Relaxed structures: amorphous SiO2/HfO2 with an oxide layer of 50% Eu and 50% Ho

Each slab has the added oxide between SiO2 below and HfO2 above. Learned potentials melted, quenched and relaxed it. DFT then relaxed only its middle, for up to 12 steps.

A slab (Eu4Hf24Ho4O108Si24), relaxed in r2SCAN:
164
Lattice="10.5 0 0 0 10.5 0 0 0 29" pbc="T T F"
O 8.038 7.598 5.11
O 9.515 9.741 5.133
O 1.297 8.131 5.196
O 1.614 5.299 5.313
O 1.598 0.231 5.36
O 8.597 4.931 5.496
O 2.584 2.646 5.61
O 6.602 9.758 5.589
Si 8.099 9.102 5.74
Si 0.568 9.525 5.693
Si 1.216 6.733 6.037
O 4.185 0.449 6.071
O 0.085 3.268 6.108
Si 1.607 3.85 6.118
Si 8.619 6.443 6.074
Si 2.69 1.112 6.193
O 10.165 6.702 6.476
Si 9.147 3.828 6.572
O 7.977 2.748 6.738
Si 5.559 10.349 6.729
O 0.426 9.484 7.32
O 7.773 6.522 7.447
O 2.138 6.81 7.372
O 8.351 9.051 7.352
O 6.371 1.012 7.476
O 2.039 4.202 7.636
O 2.243 1.185 7.762
O 9.152 0.88 7.938
Si 7.746 1.691 7.933
O 5.19 9.317 7.961
O 9.245 4.48 8.08
Si 9.56 9.828 8.108
Si 2.451 5.575 8.384
Si 8.066 5.465 8.628
O 4.051 5.562 8.63
O 6.657 4.666 8.707
Si 2.319 0.974 9.354
Si 5.218 4.743 9.379
O 7.629 2.147 9.489
Si 5.07 9.787 9.534
O 9.633 9.166 9.579
O 3.684 0.126 9.691
O 0.967 0.329 9.919
O 4.755 3.296 9.898
O 1.853 5.798 9.909
O 2.354 2.421 10.069
O 8.276 6.123 10.117
O 6.36 0.032 10.257
O 4.947 8.411 10.33
O 5.335 5.683 10.649
Si 7.54 1.083 10.716
Si 10.313 10.051 10.78
Si 3.571 2.962 10.977
O 8.998 0.503 11.142
Si 5.097 7.124 11.248
Si 2.384 5.761 11.474
O 3.056 4.314 11.741
Si 7.735 6.07 11.696
O 7.21 4.504 11.831
O 3.512 6.984 11.755
O 4.039 1.863 12.005
O 6.523 7.185 12.038
O 0.524 9.341 12.011
O 7.044 1.836 12.088
O 1.319 6.163 12.624
O 8.827 6.294 12.832
Si 7.305 3.294 12.87
Ho 2.079 8.372 13.129
Ho 5.089 1.038 13.507
O 8.649 3.388 13.748
O 4.121 9.544 13.671
O 6.102 3.185 13.956
Ho 10.201 5.186 13.992
O 3.852 7.12 14.44
O 6.342 8.35 14.72
Si 4.747 8.442 14.741
O 3.67 1.647 14.897
O 1.71 8.816 15.167
Eu 4.515 3.681 15.494
O 2.418 4.419 15.479
O 10.424 3.581 15.555
O 0.354 6.276 15.737
Eu 7.951 3.22 15.992
Eu 2.648 0.139 16.088
O 8.504 5.322 16.101
Ho 7.205 6.992 16.108
Eu 2.449 6.855 16.156
Si 1.328 3.581 16.33
O 4.375 8.94 16.297
O 5.963 2.144 16.443
O 5.661 5.464 16.364
O 1.474 2.051 16.878
Hf 10.018 5.621 17.47
O 8.981 7.488 17.716
O 1.282 4.386 17.807
O 9.296 3.326 17.9
O 4.05 3.691 17.901
O 9.246 0.09 18.038
O 3.937 0.32 18.006
O 3.807 6.999 18.059
O 1.064 7.196 18.124
O 6.377 7.293 18.114
O 1.272 10.4 18.135
O 6.418 0.058 18.192
O 6.636 3.739 18.283
Hf 5.067 8.982 18.331
Hf 10.434 1.674 18.398
Hf 5.33 1.936 18.35
Hf 5.247 5.396 18.401
Hf 10.398 8.862 18.528
O 8.97 5.484 19.346
Hf 7.81 0.123 19.64
Hf 2.658 0.247 19.642
Hf 8.041 3.657 19.649
Hf 2.596 3.787 19.561
Hf 7.798 7.19 19.618
Hf 2.478 7.053 19.657
O 3.667 8.948 19.737
O 3.719 2.018 19.802
O 9.025 1.833 19.89
O 1.209 1.952 19.939
O 3.792 5.335 19.873
O 8.98 8.867 19.933
O 6.519 1.871 20.053
O 6.513 5.528 20.084
O 1.176 8.84 20.124
O 6.433 8.887 20.081
O 1.311 5.397 20.155
O 2.397 0.164 21.729
O 7.648 0.164 21.733
O 2.395 3.664 21.731
O 7.647 3.664 21.735
O 2.398 7.164 21.728
O 7.649 7.163 21.734
O 5.12 0.164 21.926
O 10.369 0.164 21.922
O 5.118 3.662 21.925
O 10.368 3.665 21.926
O 5.122 7.163 21.925
O 10.369 7.165 21.925
Hf 0.983 1.915 22.213
Hf 6.235 1.914 22.218
Hf 0.983 5.416 22.212
Hf 6.234 5.412 22.216
Hf 0.985 8.914 22.21
Hf 6.236 8.914 22.215
Hf 3.648 0.162 23.315
Hf 8.9 0.163 23.317
Hf 3.647 3.662 23.316
Hf 8.898 3.663 23.32
Hf 3.648 7.163 23.313
Hf 8.899 7.164 23.318
O 2.352 1.916 23.688
O 4.794 1.913 23.743
O 7.604 1.916 23.693
O 10.046 1.912 23.739
O 2.351 5.418 23.686
O 4.793 5.412 23.738
O 7.602 5.415 23.692
O 10.045 5.414 23.74
O 2.353 8.917 23.685
O 4.794 8.912 23.738
O 7.603 8.916 23.691
O 10.046 8.914 23.738

A slab (Eu4Hf24Ho4O108Si24), relaxed in r2SCAN:
164
Lattice="10.5 0 0 0 10.5 0 0 0 29" pbc="T T F"
O 6.117 7.909 5.225
O 3.55 8.438 5.163
O 8.722 7.001 5.396
O 0.806 8.001 5.357
O 2.307 5.9 5.604
O 5.354 0.035 5.822
Si 2.321 7.546 5.785
Si 4.986 8.916 5.85
O 6.654 5.325 5.865
Si 7.18 6.887 5.955
O 6.625 2.439 6.227
Si 10.06 7.42 6.262
Si 6.469 0.862 6.747
O 7.717 10.283 6.691
O 0.992 3.598 6.798
Si 6.401 3.985 6.808
Si 1.484 5.181 6.853
O 0.138 6.085 7.022
O 9.618 8.591 7.313
O 4.889 4.062 7.377
O 7.299 7.582 7.441
O 2.421 7.739 7.4
O 4.834 8.659 7.456
Si 8.091 9.01 7.678
O 7.447 4.266 8.007
Si 1.266 2.675 8.133
O 2.571 5.163 8.079
O 0.709 1.144 8.245
O 2.777 10.134 8.243
O 2.889 2.609 8.324
Si 3.432 8.661 8.25
O 6.251 1.048 8.372
Si 3.678 4.028 8.444
O 7.656 9.332 9.217
Si 1.663 0.265 9.302
O 0.583 3.414 9.41
Si 7.577 4.873 9.519
Si 6.876 0.249 9.617
O 3.552 7.958 9.721
O 6.781 6.237 9.801
O 4.371 4.237 9.894
O 9.141 5.058 9.925
O 0.593 9.74 10.034
O 8.068 1.125 10.211
O 7.008 3.604 10.398
O 2.534 0.924 10.483
O 5.651 10.236 10.5
Si 10.23 4.064 10.645
Ho 6.482 7.981 10.924
Si 7.803 2.429 11.176
Si 3.093 7.54 11.239
Si 4.424 4.737 11.445
Ho 4.34 1.383 11.487
O 9.308 2.946 11.464
O 3.296 5.946 11.501
Si 0.448 9.243 11.575
O 0.692 4.722 11.71
O 1.72 8.197 11.752
O 9.543 8.392 11.822
O 4.373 8.153 12.046
O 5.8 5.27 12.132
O 6.754 1.851 12.254
O 3.891 3.461 12.287
O 7.646 6.872 12.727
O 0.347 10.419 12.678
O 6.445 9.178 12.832
O 4.357 0.182 13.189
Si 8.952 7.773 13.223
Si 4.881 9.157 13.253
Eu 1.967 4.162 13.371
Si 6.754 5.619 13.456
O 1.319 2.162 13.708
O 10.026 6.807 13.946
Eu 7.224 0.452 13.997
Si 0.313 0.962 13.972
O 7.908 4.703 14.104
O 9.25 1.616 14.221
O 2.198 6.414 14.347
O 8.564 8.884 14.333
O 5.672 6.054 14.555
O 4.553 8.518 14.682
Si 0.711 6.318 14.948
O 6.701 2.55 14.964
O 0.569 0.113 15.311
Hf 8.449 3.14 15.318
O 0.457 4.733 15.332
O 3.271 4.331 15.499
Hf 4.024 6.27 15.681
O 6.003 0.24 15.873
O 3.14 0.807 16.029
Eu 4.57 2.547 16.035
O 0.53 7.194 16.275
Hf 4.239 9.726 16.346
Ho 9.076 8.171 16.371
O 3.35 7.918 16.676
O 0.388 2.459 16.964
Hf 1.21 0.625 17.144
Hf 1.523 4.135 17.138
O 8.166 2.268 17.155
O 4.985 5.881 17.346
O 0.148 9.337 17.445
O 8.503 6.443 17.603
O 8.155 9.601 17.649
O 2.943 2.877 17.716
Hf 6.922 0.716 17.837
O 2.324 5.93 17.754
Hf 1.635 7.942 17.883
O 2.624 9.767 17.977
O 5.479 2.12 18.051
O 5.334 9.892 18.087
O 0.138 4.598 18.578
Ho 6.654 6.134 18.855
O 0.129 0.698 19.041
Eu 9.466 2.658 19.048
Hf 3.786 5.946 19.252
O 0.127 7.771 19.305
Hf 9.422 9.563 19.279
Hf 4.079 2.768 19.395
Hf 9.537 6.094 19.356
O 5.119 7.551 19.442
O 5.215 4.511 19.495
Hf 4.031 9.37 19.462
O 7.931 0.736 19.661
O 2.674 7.799 19.737
O 8.151 4.58 19.776
O 3.373 0.852 19.869
O 2.72 4.294 19.889
O 8.111 7.741 19.865
O 4.03 2.588 21.457
O 9.279 2.585 21.456
O 4.031 6.077 21.456
O 9.279 6.082 21.455
O 4.033 9.578 21.451
O 9.285 9.58 21.455
O 1.5 2.581 21.647
O 6.75 2.582 21.65
O 1.501 6.079 21.647
O 6.756 9.579 21.644
O 6.752 6.08 21.652
O 1.505 9.581 21.654
Hf 2.617 0.832 21.936
Hf 7.869 0.832 21.932
Hf 2.62 4.331 21.938
Hf 7.869 4.331 21.938
Hf 2.62 7.829 21.934
Hf 7.872 7.83 21.938
Hf 0.031 2.581 23.041
Hf 5.282 2.58 23.043
Hf 0.033 6.08 23.041
Hf 5.282 6.079 23.044
Hf 0.032 9.579 23.043
Hf 5.285 9.578 23.036
O 3.986 0.833 23.407
O 9.233 0.834 23.409
O 3.987 4.338 23.417
O 9.237 4.338 23.414
O 3.989 7.831 23.406
O 9.239 7.832 23.413
O 1.176 0.832 23.465
O 6.427 0.828 23.457
O 1.18 4.328 23.464
O 6.431 4.327 23.468
O 1.182 7.828 23.464
O 6.432 7.832 23.464

A slab (Eu4Hf24Ho4O108Si24), relaxed in r2SCAN:
164
Lattice="10.5 0 0 0 10.5 0 0 0 29" pbc="T T F"
O 10.174 3.996 5.253
O 0.719 6.55 5.321
O 10.313 9.225 5.413
O 9.475 1.37 5.644
O 7.575 3.194 5.555
O 2.319 4.42 5.631
O 6.128 1.006 5.731
O 4.923 3.544 5.905
Si 0.816 5 5.885
Si 9.132 2.937 5.961
Si 0.765 8.012 6.024
O 2.261 8.677 6.084
Si 6.217 2.586 6.232
O 4.152 6.164 6.173
Si 10.264 0.127 6.298
O 5.412 8.695 6.307
Si 3.755 4.588 6.404
O 3.888 0.28 6.484
O 1.303 0.606 6.514
Si 5.433 10.312 6.625
Si 2.505 10.096 6.886
Si 4.936 7.294 7.05
O 0.504 5.069 7.483
O 6.242 6.45 7.497
O 9.269 3.171 7.565
O 0.287 7.834 7.569
O 9.679 10.195 7.761
O 6.409 2.52 7.857
O 8.171 8.088 7.918
O 3.454 4.271 7.968
O 6.099 10.469 8.108
Si 9.619 8.668 8.318
Si 9.75 4.507 8.35
O 4.032 7.667 8.354
O 8.523 5.543 8.477
Si 7.463 6.754 8.49
O 2.544 9.824 8.479
Si 6.594 1.3 8.918
Si 3.142 8.611 9.345
Si 3.258 4.408 9.568
O 7.978 1.058 9.742
O 1.884 5.214 9.839
O 10.107 4.067 9.857
O 6.838 7.229 9.893
O 9.964 8.724 9.932
O 5.456 1.237 10.098
O 1.947 7.921 10.189
O 3.221 2.987 10.268
O 4.322 5.493 10.283
O 4.044 9.352 10.432
Si 0.666 4.842 10.831
Si 0.52 7.835 10.938
Si 5.021 10.492 11.01
O 0.006 6.324 11.131
Ho 9.267 0.126 11.264
Si 6.75 7.888 11.354
O 6.22 9.457 11.515
Si 4.467 5.824 11.848
O 0.722 0.824 11.858
Ho 2.364 2.279 12.046
O 8.204 8.092 11.952
O 1.087 3.989 12.096
O 5.864 6.73 12.149
O 4.352 0.714 12.287
O 0.361 8.553 12.376
O 4.598 4.459 12.693
O 3.393 6.775 12.669
O 9.072 10.479 13.49
Ho 9.047 7.942 13.842
Eu 1.02 10.201 13.819
O 8.09 4.165 13.91
O 2.579 1.262 14.156
Eu 6.043 4.954 14.189
Si 3.466 7.366 14.2
O 3.179 8.964 14.188
Eu 4.668 0.046 14.31
O 10.238 5.887 14.534
O 4.922 7.02 14.935
Si 8.823 5.096 14.959
O 7.771 6.416 15.028
O 2.188 6.789 15.019
O 7.37 9.039 15.155
O 1.72 4.167 15.262
Hf 8.646 0.193 15.419
Si 1.155 5.632 15.42
O 10.175 8.976 15.367
O 6.962 1.404 15.528
O 10.357 1.187 15.948
O 4.427 1.356 16.043
Ho 2.311 2.332 16.017
O 5.46 3.766 15.973
Si 5.785 2.188 16.336
Hf 6.504 7.651 16.345
O 9.017 4.521 16.429
O 0.677 5.965 16.981
O 5.369 9.026 17.249
Eu 10.37 8.116 17.421
O 8.841 10.191 17.551
O 6.279 6.021 17.655
O 8.126 7.654 17.69
O 0.948 2.766 17.78
O 3.478 3.022 17.828
O 3.641 5.892 17.824
O 1.128 10.022 17.767
O 6.086 2.426 17.912
Hf 10.179 4.374 18.015
Hf 10.309 1.087 18.08
Hf 5.015 4.446 18.112
O 8.943 2.7 18.331
Hf 5.138 9.474 19.126
O 1.358 7.857 19.176
Hf 7.538 6.326 19.291
Hf 7.372 2.377 19.431
Hf 2.331 2.925 19.389
O 1.304 4.658 19.403
Hf 2.572 6.279 19.358
Hf 8.102 9.509 19.362
O 6.554 0.406 19.452
O 6.597 4.326 19.529
O 9.149 5.133 19.491
Hf 2.041 9.782 19.547
O 3.755 0.416 19.596
O 1.216 1.134 19.713
O 6.546 8.16 19.729
O 9.089 0.774 19.898
O 3.861 4.41 19.933
O 9.214 7.965 19.922
O 3.78 8.113 19.86
O 2.667 2.69 21.507
O 7.918 2.692 21.512
O 2.659 6.176 21.51
O 7.909 6.176 21.512
O 2.666 9.68 21.509
O 7.918 9.68 21.51
O 5.192 2.685 21.705
O 10.441 2.682 21.702
O 5.185 6.184 21.711
O 10.435 6.178 21.706
O 5.188 9.681 21.706
O 10.442 9.677 21.699
Hf 4.077 0.934 21.994
Hf 9.328 0.929 21.992
Hf 4.071 4.433 21.997
Hf 9.318 4.429 21.998
Hf 4.071 7.931 21.997
Hf 9.323 7.927 21.995
Hf 1.409 2.681 23.09
Hf 6.66 2.684 23.095
Hf 1.404 6.176 23.094
Hf 6.655 6.182 23.098
Hf 1.408 9.677 23.09
Hf 6.658 9.681 23.092
O 0.261 0.927 23.517
O 2.7 0.933 23.458
O 5.511 0.933 23.52
O 7.951 0.934 23.459
O 0.254 4.428 23.524
O 2.695 4.43 23.468
O 5.504 4.433 23.526
O 7.945 4.433 23.473
O 0.257 7.93 23.522
O 2.696 7.929 23.465
O 5.507 7.936 23.527
O 7.948 7.929 23.463

A slab (Eu4Hf24Ho4O108Si24), relaxed in r2SCAN:
164
Lattice="10.5 0 0 0 10.5 0 0 0 29" pbc="T T F"
O 3.506 0.895 5.087
O 6.03 0.002 5.215
O 0.724 1.404 5.238
O 8.492 1.073 5.315
O 3.828 8.836 5.526
Si 4.524 10.298 5.75
Si 2.151 1.126 5.97
Si 9.848 1.529 6.095
O 7.426 4.479 6.144
O 1.508 7.546 6.088
Si 7.138 0.727 6.16
O 4.62 3.964 6.2
O 1.972 4.996 6.296
O 9.909 5.659 6.378
O 9.697 3.078 6.501
Si 2.565 8.672 6.571
O 6.497 2.115 6.731
O 1.912 10.171 6.692
Si 6.124 3.7 6.802
Si 8.919 4.444 6.849
Si 0.924 6.165 6.762
O 2.488 2.455 6.866
Si 3.104 3.962 6.867
O 7.571 10.186 7.344
O 4.598 0.019 7.388
O 9.974 0.565 7.408
O 3.237 8.404 8.045
Si 8.942 10.105 8.226
O 6.092 4.233 8.346
O 3.309 4.565 8.332
O 0.801 6.593 8.331
O 8.658 4.427 8.468
O 9.435 8.549 8.46
Si 4.135 9.627 8.673
O 5.372 8.533 9.02
Si 7.285 4.896 9.198
O 6.912 6.477 9.201
Si 10.494 7.594 9.332
O 8.892 0.405 9.687
O 4.128 6.369 9.839
Si 5.517 7.171 9.833
Si 3.467 4.91 9.871
O 1.049 8.652 10.043
O 4.138 10.452 10.055
O 9.578 6.896 10.427
O 5.906 1.736 10.587
O 2.037 4.859 10.64
O 4.45 3.908 10.677
O 7.062 4.265 10.703
O 6.768 9.756 10.777
Si 5.514 0.196 11.005
Si 5.814 3.209 11.159
Ho 8.023 8.122 11.248
Si 9.138 0.652 11.289
O 5.983 7.135 11.394
O 10.316 1.734 11.636
Si 0.924 9.223 11.562
O 9.775 9.648 11.746
O 1.747 0.115 11.816
Si 1.814 4.41 12.179
O 8.021 1.082 12.355
O 2.018 2.81 12.363
Si 1.152 1.454 12.544
O 5.056 0.096 12.563
O 1.313 8.174 12.676
O 5.99 3.345 12.761
O 0.417 4.956 12.786
O 3.135 5.045 12.944
Eu 6.511 5.584 12.928
O 7.857 7.278 13.213
O 8.434 4.52 13.85
Eu 7.525 2.275 14.052
Si 9.933 5.157 14.099
Si 5.425 10.289 14.121
O 0.989 1.17 14.152
O 6.838 9.526 14.387
Si 3.497 5.195 14.489
O 9.928 6.709 14.658
O 5.098 5.436 14.754
Eu 1.365 8.266 14.794
O 5.585 1.284 14.869
Hf 8.286 8.21 14.895
O 4.126 9.671 14.875
O 2.597 6.382 15.147
O 9.809 9.391 15.15
O 0.216 4.319 15.277
O 3.061 4.005 15.525
Ho 10.466 0.721 15.995
Eu 3.645 1.013 16.081
O 8.712 2.143 16.084
Hf 1.489 5.154 16.519
O 1.813 9.879 16.62
O 7.574 7.864 16.733
Ho 5.116 4.666 16.89
O 1.054 7.096 16.972
O 4.333 2.765 17.528
O 7.201 4.257 17.686
Hf 8.934 3.133 17.78
O 4.3 10.35 17.829
O 0.027 4.495 17.908
O 0.055 1.751 17.984
O 3.007 4.958 18.026
O 6.93 10.048 18.122
O 5.083 6.485 18.165
Hf 1.491 8.565 18.175
Hf 5.412 8.569 18.237
O 10.189 9.598 18.157
Hf 8.418 8.544 18.445
O 3.453 8.251 18.902
O 9.21 6.849 19.065
O 8.4 1.829 19.282
Hf 3.583 3.163 19.303
O 2.304 1.687 19.389
O 6.834 7.788 19.401
Ho 7.062 5.65 19.458
Hf 3.507 0.119 19.643
Hf 10.324 0.59 19.558
Hf 3.367 6.204 19.585
O 1.483 6.959 19.603
Hf 6.78 0.733 19.713
Hf 0.035 5.501 19.655
O 5.001 1.715 19.863
O 1.559 9.816 19.999
O 8.835 4.43 20.121
O 4.939 4.626 20.059
O 8.667 9.895 20.145
O 1.917 4.459 20.179
O 5.287 9.656 20.158
O 3.458 0.472 21.763
O 6.961 0.473 21.765
O 10.463 0.474 21.759
O 3.449 5.723 21.756
O 6.954 5.722 21.752
O 10.464 5.722 21.756
O 6.958 8.447 21.948
O 3.461 3.196 21.956
O 6.965 3.197 21.953
O 10.463 3.196 21.958
O 3.457 8.447 21.957
O 10.457 8.448 21.951
Hf 1.712 4.314 22.244
Hf 5.211 4.312 22.238
Hf 8.714 4.311 22.24
Hf 1.707 9.564 22.244
Hf 5.208 9.564 22.247
Hf 8.709 9.564 22.243
Hf 3.462 1.727 23.347
Hf 6.964 1.729 23.347
Hf 10.463 1.725 23.347
Hf 3.454 6.974 23.341
Hf 6.956 6.977 23.336
Hf 10.457 6.978 23.341
O 1.71 0.433 23.719
O 5.211 0.434 23.72
O 8.716 0.434 23.717
O 1.708 5.684 23.718
O 5.204 5.683 23.706
O 8.708 5.686 23.707
O 1.714 2.876 23.774
O 5.215 2.876 23.767
O 8.712 2.877 23.774
O 1.704 8.127 23.771
O 5.209 8.124 23.769
O 8.704 8.126 23.768

A slab (Eu4Hf24Ho4O108Si24), relaxed in r2SCAN:
164
Lattice="10.5 0 0 0 10.5 0 0 0 29" pbc="T T F"
O 4.682 3.587 5.181
O 3.889 1.062 5.265
O 7.399 4.626 5.293
O 5.248 6.187 5.258
O 4.439 8.883 5.355
O 2.062 2.992 5.617
O 0.279 1.008 5.697
Si 5.783 4.693 5.676
Si 3.622 2.554 5.904
O 9.86 3.636 5.869
O 9.553 6.292 6.027
O 8.658 9.953 5.954
Si 5.192 7.603 6.053
Si 4.602 10.347 6.062
O 6.201 0.14 6.23
Si 0.587 2.57 6.189
Si 8.778 4.847 6.193
O 6.732 8.081 6.33
O 0.325 8.695 6.464
Si 10.162 10.208 6.495
Si 7.301 9.563 6.732
Si 10.303 7.266 7.118
O 5.727 4.439 7.269
O 4.367 7.405 7.423
O 3.867 2.398 7.523
O 4.069 10.345 7.607
O 8.222 4.952 7.74
O 1.017 6.368 7.734
O 0.714 2.523 7.805
O 10.142 0.188 8.049
O 7.586 9.566 8.335
Si 6.739 4.906 8.426
O 9.318 7.638 8.362
Si 4.22 1.172 8.549
O 8.712 2.045 8.73
Si 10.347 1.604 8.816
O 5.864 1.404 8.906
Si 4.479 6.776 8.896
O 3.224 5.758 9.102
O 5.991 6.158 9.095
Si 1.613 5.963 9.202
Si 7.24 2.148 9.448
Si 8.452 8.622 9.37
O 6.861 3.727 9.534
O 1.127 4.517 9.807
O 4.314 8.001 9.89
O 3.56 1.109 10.032
O 1.114 7.182 10.137
O 0.394 1.938 10.274
O 9.656 9.133 10.348
O 7.332 8.215 10.508
O 7.593 1.572 10.923
Si 1.001 3.322 10.888
Si 0.501 8.457 10.976
O 1.598 9.591 11.16
Ho 3.625 9.125 11.412
Si 3.662 1.875 11.516
O 2.363 2.827 11.627
O 4.87 2.949 11.709
O 0.055 3.877 12.076
Si 7.01 8.449 12.107
Si 7.804 1.04 12.405
O 0.153 7.758 12.435
O 7.186 10.045 12.519
O 3.917 0.678 12.591
O 5.433 8.268 12.584
O 2.79 7.385 12.675
O 6.758 4.504 12.83
Si 5.804 3.271 12.989
O 7.947 7.556 13.021
O 9.169 1.207 13.205
O 6.665 1.892 13.295
Si 1.328 7.213 13.399
Si 0.329 4.211 13.633
O 1.103 5.628 13.764
Ho 7.895 5.768 14.024
Ho 4.322 7.282 14.226
O 4.955 3.328 14.444
O 9.407 4.223 14.395
O 1.107 3.072 14.471
Eu 5.294 0.464 14.585
O 1.452 7.989 14.804
O 5.993 6.195 14.933
Eu 9.305 2.011 15.196
O 4.176 9.134 15.151
Ho 2.068 9.851 15.572
O 3.518 1.129 15.757
Eu 2.69 3.195 15.913
O 7.218 1.005 15.984
Hf 5.62 4.543 16.001
O 0.403 0.697 16.068
O 3.754 5.431 16.08
O 7.55 4.801 16.34
O 4.889 3.053 17.396
O 9.194 1.959 17.754
O 1.982 2.088 17.845
O 2.078 9.907 17.797
Hf 7.538 0.649 17.882
O 1.958 4.64 17.87
O 9.266 7.122 17.858
O 1.985 7.204 17.911
O 9.153 9.909 17.916
O 5.781 10.061 17.9
Eu 3.933 0.882 18.041
O 5.636 5.407 18.007
Hf 3.589 5.955 18.044
Hf 0.37 0.77 18.108
O 9.373 4.615 18.142
Hf 7.707 5.808 18.099
Hf 0.395 6.032 18.435
O 7.085 2.26 19.133
O 4.114 7.615 19.078
O 7.216 7.537 19.199
Hf 5.478 3.583 19.331
Hf 9.021 3.184 19.437
Hf 9.101 8.596 19.402
Hf 2.149 8.665 19.398
Hf 2.052 3.323 19.489
Hf 5.675 8.828 19.478
O 0.299 2.215 19.693
O 3.903 2.359 19.726
O 7.4 4.701 19.834
O 3.762 4.867 19.804
O 0.368 7.508 19.797
O 0.438 10 19.825
O 3.844 9.962 19.917
O 7.46 10.006 19.913
O 0.523 4.784 19.997
O 2.126 3.604 21.541
O 5.624 3.603 21.541
O 9.12 3.605 21.544
O 2.135 8.854 21.538
O 5.636 8.853 21.542
O 9.131 8.855 21.538
O 2.128 0.883 21.731
O 5.629 0.882 21.738
O 9.128 0.886 21.735
O 2.129 6.132 21.735
O 5.631 6.133 21.738
O 9.13 6.133 21.736
Hf 0.378 5.019 22.024
Hf 3.879 5.019 22.022
Hf 7.378 5.018 22.026
Hf 0.378 10.27 22.017
Hf 3.878 10.269 22.021
Hf 7.379 10.269 22.024
Hf 2.126 2.354 23.125
Hf 5.625 2.357 23.127
Hf 9.125 2.355 23.128
Hf 2.132 7.607 23.123
Hf 5.633 7.606 23.128
Hf 9.132 7.606 23.125
O 0.378 1.208 23.548
O 3.873 1.211 23.547
O 0.371 3.651 23.498
O 3.874 3.654 23.499
O 7.369 3.651 23.502
O 3.881 6.463 23.547
O 0.381 8.902 23.49
O 3.883 8.905 23.499
O 7.385 8.902 23.5
O 7.377 1.208 23.552
O 0.383 6.46 23.552
O 7.383 6.459 23.553

A slab (Eu4Hf24Ho4O108Si24), relaxed in r2SCAN:
164
Lattice="10.5 0 0 0 10.5 0 0 0 29" pbc="T T F"
O 6.951 3.549 5.084
O 6.337 0.711 5.154
O 8.089 6.135 5.41
O 4.456 2.57 5.455
O 9.718 8.455 5.467
Si 6.037 2.273 5.596
O 7.079 8.586 5.636
O 1.895 8.942 5.619
O 0.237 0.528 5.761
Si 8.378 7.651 6.002
O 2.039 2.406 6.091
Si 7.242 4.876 6.057
O 3.613 6.975 6.146
Si 0.393 9.435 6.06
O 4.548 9.423 6.126
Si 6.135 9.835 6.076
O 5.799 5.492 6.45
Si 3.227 8.515 6.473
O 9.952 2.892 6.582
Si 0.662 1.818 6.667
Si 3.451 2.865 6.711
O 3.433 4.455 6.993
Si 4.321 5.8 7.016
O 6.229 2.314 7.194
O 8.01 4.345 7.401
O 8.595 7.397 7.59
O 6.647 10.227 7.573
O 0.296 9.447 7.673
Si 8.977 3.139 7.865
O 2.76 8.645 8.047
O 3.767 2.085 8.128
Si 6.831 1.205 8.194
O 0.946 1.65 8.278
O 8.358 1.677 8.296
O 4.397 6.359 8.513
Si 1.286 8.733 8.735
O 0.512 7.299 8.912
Si 9.375 7.559 9.068
O 9.797 3.463 9.198
O 5.941 1.467 9.547
Si 4.521 2.31 9.537
Si 0.31 2.259 9.642
O 4.83 3.9 9.717
Si 4.351 5.473 9.896
O 9.243 9.04 9.863
O 1.312 9.537 10.129
O 2.748 5.478 10.172
O 8.896 6.493 10.175
O 1.39 3.119 10.436
O 10.186 1.051 10.544
O 3.569 1.755 10.734
Si 10.34 9.923 10.757
O 5.322 6.058 11.03
Si 1.79 4.561 11.077
O 0.492 5.363 11.529
Si 9.367 5.665 11.515
O 8.541 4.32 11.551
Si 3.329 2.432 12.194
O 2.738 3.974 12.251
O 10.301 9.549 12.322
Si 5.504 6.525 12.611
O 6.334 7.895 12.704
O 4.847 2.6 12.759
Eu 7.029 3.41 12.752
O 9.265 6.54 12.909
O 4.018 6.362 13.208
Eu 8.289 8.584 13.427
O 2.546 1.803 13.484
O 6.38 5.404 13.488
O 3.609 9.366 13.701
O 8.56 2.457 13.932
Ho 1.496 9.181 13.965
O 1.855 6.974 14.066
Ho 0.105 2.114 14.528
O 8.575 10.455 14.626
Hf 4.188 2.818 14.743
Ho 10.481 6.055 14.73
Si 3.27 6.321 14.727
O 6.119 2.858 15.005
O 3.79 4.685 15.111
O 10.114 8.199 15.071
Si 4.139 8.963 15.144
O 0.744 0.25 15.427
O 4.501 7.349 15.399
O 0.664 4.01 15.491
O 7.304 7.914 15.643
Hf 7.623 1.608 15.67
Ho 6.565 5.795 15.701
O 5.44 9.832 15.656
O 8.649 5.143 15.841
O 2.835 9.183 16.102
O 2.403 6.172 16.262
Hf 9.673 9.668 16.316
O 9.376 2.142 16.363
O 3.215 2.344 16.36
Si 6.666 9.152 16.513
O 7.695 10.354 16.821
Hf 2.353 4.199 17.044
Hf 9.66 4.025 17.215
Eu 2.268 0.559 17.479
O 6.819 2.178 17.477
O 0.693 9.465 17.807
O 1.079 2.583 17.908
O 0.735 5.233 17.867
O 6.256 5.835 17.852
O 8.992 8.507 17.879
O 6.211 8.578 17.943
Eu 2.45 7.72 18.002
O 3.645 4.595 18.455
O 8.856 5.485 18.501
Hf 7.76 7.144 18.671
O 3.597 9.748 18.67
O 8.995 3.026 18.919
Hf 7.232 2.023 19.324
O 4.068 7.228 19.377
O 9.069 0.54 19.515
Hf 5.112 5.454 19.472
Hf 5.123 9.059 19.633
Hf 10.087 9.282 19.593
Hf 0.1 2.087 19.659
Hf 10.437 5.799 19.711
O 1.121 7.43 19.881
O 1.107 0.345 20.025
O 6.286 0.293 20.014
O 6.365 3.795 20.033
O 6.407 7.302 20.142
O 9.109 7.456 20.119
O 0.826 3.949 20.189
O 5.114 2.118 21.731
O 10.365 2.117 21.724
O 5.115 5.617 21.732
O 10.365 5.618 21.726
O 5.116 9.117 21.731
O 10.366 9.117 21.727
O 2.393 2.113 21.926
O 7.641 2.113 21.927
O 2.393 5.613 21.925
O 7.641 5.614 21.926
O 2.394 9.113 21.923
O 7.643 9.112 21.927
Hf 1.281 0.363 22.21
Hf 6.53 0.362 22.216
Hf 1.28 3.863 22.209
Hf 6.529 3.863 22.215
Hf 1.28 7.363 22.209
Hf 6.529 7.363 22.215
Hf 3.865 2.111 23.316
Hf 9.118 2.112 23.31
Hf 3.865 5.612 23.315
Hf 9.117 5.612 23.311
Hf 3.865 9.111 23.314
Hf 9.118 9.111 23.313
O 2.72 0.362 23.738
O 5.161 0.364 23.688
O 7.972 0.362 23.738
O 10.412 0.366 23.683
O 2.72 3.863 23.737
O 5.161 3.864 23.689
O 7.972 3.863 23.737
O 10.412 3.864 23.681
O 2.72 7.362 23.736
O 5.161 7.366 23.689
O 7.972 7.362 23.74
O 10.413 7.365 23.683
